Relaxed structures: Fm-3m NaF(100) on Pm-3m CsHgF3(100)

2 cells of NaF(100) on 1 of CsHgF3(100), with [010] along [010]; the film is strained by +0.6% and +0.6% in the plane and +0.0% along its normal. The learned potential PET-MAD placed the film on the substrate, for up to three pairs of terminations. DFT then relaxed up to 6 Å on each side of the interface, with the rest of the substrate held and the rest of the film rigid, and the same atoms of each slab alone.

The interface (5 Cs, 31 F, 5 Hg and 16 Na atoms), relaxed in r2SCAN+rVV10:
57
Lattice="4.5725 0 0 0 4.5725 0 0 0 53.76" pbc="T T F"
F 2.279 2.288 7.407
Cs 4.567 4.571 7.618
F 2.279 0.001 9.703
Hg 2.284 2.289 9.651
F 4.57 2.275 9.701
F 2.284 2.283 11.941
Cs 4.569 4.569 11.991
F 2.286 0 14.229
F 0 2.286 14.229
Hg 2.286 2.286 14.229
Cs 0 0 16.515
F 2.286 2.286 16.515
F 2.286 0 18.801
F 0 2.286 18.801
Hg 2.286 2.286 18.801
Cs 0 0 21.087
F 2.286 2.286 21.087
F 2.286 0 23.374
F 0 2.286 23.374
Hg 2.286 2.286 23.374
F 2.3 2.282 25.661
Cs 0.009 4.569 25.708
Hg 2.305 2.286 27.932
F 0.02 2.276 27.971
F 2.309 4.572 27.971
Na 0.028 2.282 30.315
F 2.315 2.284 30.302
Na 2.317 4.569 30.314
F 0.03 4.567 30.439
F 2.321 0.001 32.634
F 0.034 2.287 32.634
Na 2.318 2.287 32.641
Na 0.034 4.571 32.648
F 0.039 0.01 34.935
Na 2.325 0.011 34.919
Na 0.037 2.297 34.92
F 2.325 2.297 34.929
Na 0.042 0.012 37.21
F 2.328 0.012 37.21
F 0.042 2.299 37.21
Na 2.328 2.299 37.21
F 0.042 0.012 39.484
Na 2.328 0.012 39.484
Na 0.042 2.299 39.484
F 2.328 2.299 39.484
Na 0.042 0.012 41.758
F 2.328 0.012 41.758
F 0.042 2.299 41.758
Na 2.328 2.299 41.758
F 0.048 0.016 44.042
Na 2.334 0.016 44.048
Na 0.047 2.302 44.048
F 2.334 2.302 44.042
Na 0.041 0.011 46.319
Na 2.328 2.298 46.319
F 2.329 0.012 46.353
F 0.042 2.298 46.353

The slab of Pm-3m CsHgF3(100) alone (5 Cs, 15 F and 5 Hg atoms), relaxed in r2SCAN+rVV10:
25
Lattice="4.5725 0 0 0 4.5725 0 0 0 33.6" pbc="T T F"
F 2.279 2.288 6.519
Cs 4.567 4.571 6.73
F 2.279 0.001 8.815
Hg 2.284 2.289 8.763
F 4.57 2.275 8.813
F 2.284 2.283 11.053
Cs 4.569 4.569 11.103
F 2.286 0 13.341
F 0 2.286 13.341
Hg 2.286 2.286 13.341
Cs 0 0 15.627
F 2.286 2.286 15.627
F 2.286 0 17.913
F 0 2.286 17.913
Hg 2.286 2.286 17.913
Cs 0 0 20.199
F 2.286 2.286 20.199
F 2.286 0 22.486
F 0 2.286 22.486
Hg 2.286 2.286 22.486
F 2.287 2.282 24.774
Cs 4.571 4.569 24.784
F 0 2.281 27.043
F 2.286 4.569 27.047
Hg 2.286 2.282 27.055

The strained slab of Fm-3m NaF(100) alone (16 F and 16 Na atoms), relaxed in r2SCAN+rVV10:
32
Lattice="4.5725 0 0 0 4.5725 0 0 0 30.24" pbc="T T F"
F 0.042 0.012 7.124
Na 2.329 0.012 7.14
Na 0.043 2.298 7.14
F 2.329 2.298 7.122
Na 0.04 0.012 9.417
F 2.327 0.012 9.419
F 0.042 2.299 9.419
Na 2.329 2.298 9.413
F 0.039 0.013 11.705
Na 2.325 0.013 11.705
Na 0.041 2.299 11.706
F 2.326 2.299 11.705
Na 0.042 0.012 13.991
F 2.328 0.012 13.991
F 0.042 2.299 13.991
Na 2.328 2.299 13.991
F 0.042 0.012 16.265
Na 2.328 0.012 16.265
Na 0.042 2.299 16.265
F 2.328 2.299 16.265
Na 0.042 0.012 18.539
F 2.328 0.012 18.539
F 0.042 2.299 18.539
Na 2.328 2.299 18.539
F 0.048 0.016 20.823
Na 2.334 0.016 20.829
Na 0.047 2.302 20.829
F 2.334 2.302 20.823
Na 0.041 0.011 23.1
F 2.329 0.012 23.134
F 0.042 2.298 23.134
Na 2.328 2.298 23.1

The interface (5 Cs, 31 F, 5 Hg and 16 Na atoms), relaxed in r2SCAN+rVV10:
57
Lattice="4.5725 0 0 0 4.5725 0 0 0 53.76" pbc="T T F"
F 2.281 0 7.28
Hg 2.282 2.286 7.268
F 4.571 2.28 7.285
Cs 4.569 4.569 9.523
F 2.284 2.28 9.588
F 2.286 0 11.86
F 0 2.286 11.86
Hg 2.286 2.286 11.86
Cs 0 0 14.146
F 2.286 2.286 14.146
F 2.286 0 16.433
F 0 2.286 16.433
Hg 2.286 2.286 16.433
Cs 0 0 18.719
F 2.286 2.286 18.719
F 2.286 0 21.005
F 0 2.286 21.005
Hg 2.286 2.286 21.005
Cs 0 0 23.247
F 2.282 2.283 23.291
F 4.566 2.289 25.502
F 2.28 4.57 25.504
Hg 2.283 2.286 25.581
Cs 4.566 0.011 27.587
F 2.279 2.256 27.834
Na 2.277 2.219 30.183
F 4.561 2.206 30.415
F 2.274 4.504 30.416
Na 4.562 4.492 30.673
F 2.275 2.214 32.706
Na 4.561 2.21 32.749
Na 2.275 4.5 32.75
F 4.56 4.497 32.827
Na 2.275 2.213 35.028
F 4.561 2.213 35.045
F 2.274 4.5 35.046
Na 4.561 4.499 35.073
F 2.275 2.214 37.336
Na 4.561 2.214 37.336
Na 2.275 4.5 37.336
F 4.561 4.5 37.336
Na 2.275 2.214 39.609
F 4.561 2.214 39.609
F 2.275 4.5 39.609
Na 4.561 4.5 39.609
F 2.275 2.214 41.883
Na 4.561 2.214 41.883
Na 2.275 4.5 41.883
F 4.561 4.5 41.883
Na 2.281 2.217 44.173
F 4.567 2.217 44.168
F 2.281 4.503 44.168
Na 4.567 4.503 44.173
Na 4.561 2.212 46.444
Na 2.275 4.499 46.444
F 2.276 2.213 46.478
F 4.562 4.499 46.478

The slab of Pm-3m CsHgF3(100) alone (5 Cs, 15 F and 5 Hg atoms), relaxed in r2SCAN+rVV10:
25
Lattice="4.5725 0 0 0 4.5725 0 0 0 33.6" pbc="T T F"
F 2.281 0 6.53
Hg 2.282 2.286 6.518
F 4.571 2.28 6.535
F 2.284 2.28 8.838
Cs 4.569 4.569 8.773
F 2.286 0 11.11
F 0 2.286 11.11
Hg 2.286 2.286 11.11
Cs 0 0 13.396
F 2.286 2.286 13.396
F 2.286 0 15.683
F 0 2.286 15.683
Hg 2.286 2.286 15.683
Cs 0 0 17.969
F 2.286 2.286 17.969
F 2.286 0 20.255
F 0 2.286 20.255
Hg 2.286 2.286 20.255
Cs 0.001 0 22.495
F 2.287 2.285 22.537
F 0.002 2.28 24.76
Hg 2.289 2.285 24.823
F 2.286 4.571 24.761
Cs 0.001 4.569 26.845
F 2.293 2.288 27.056
